Relaxed structures: V4SiSe8

In V4SiSe8, every Se atom was replaced by S or Te. Each began in the structure of V4SiSe8, and the atoms and the lattice relaxed within its symmetry.

V4SiS8 (F-43m), spin-polarized, relaxed in r2SCAN (doubtful):
{"group": "F-43m", "cell": {"a": 9.618}, "sites": [["S", "16e", 0.1296, 0.1296, 0.6296], ["S", "16e", 0.1309, 0.1309, 0.1309], ["Si", "4a", 0, 0, 0], ["V", "16e", 0.1033, 0.1033, 0.3967]]}

V4SiTe8 (F-43m), spin-polarized, relaxed in r2SCAN (doubtful):
{"group": "F-43m", "cell": {"a": 11.137}, "sites": [["Si", "4a", 0, 0, 0], ["Te", "16e", 0.1296, 0.1296, 0.6296], ["Te", "16e", 0.1355, 0.1355, 0.1355], ["V", "16e", 0.1084, 0.1084, 0.3916]]}

V4SiS8 (F-43m), held on the lattice of V4SiSe8, spin-polarized, relaxed in PBEsol:
{"group": "F-43m", "cell": {"a": 9.965}, "sites": [["S", "16e", 0.1247, 0.1247, 0.6247], ["S", "16e", 0.1308, 0.1308, 0.1308], ["Si", "4a", 0, 0, 0], ["V", "16e", 0.1016, 0.1016, 0.3984]]}

V4SiS8 (F-43m), held on the lattice of V4SiSe8, spin-polarized, relaxed in r2SCAN:
{"group": "F-43m", "cell": {"a": 10.126}, "sites": [["S", "16e", 0.1226, 0.1226, 0.6226], ["S", "16e", 0.1278, 0.1278, 0.1278], ["Si", "4a", 0, 0, 0], ["V", "16e", 0.1011, 0.1011, 0.3989]]}
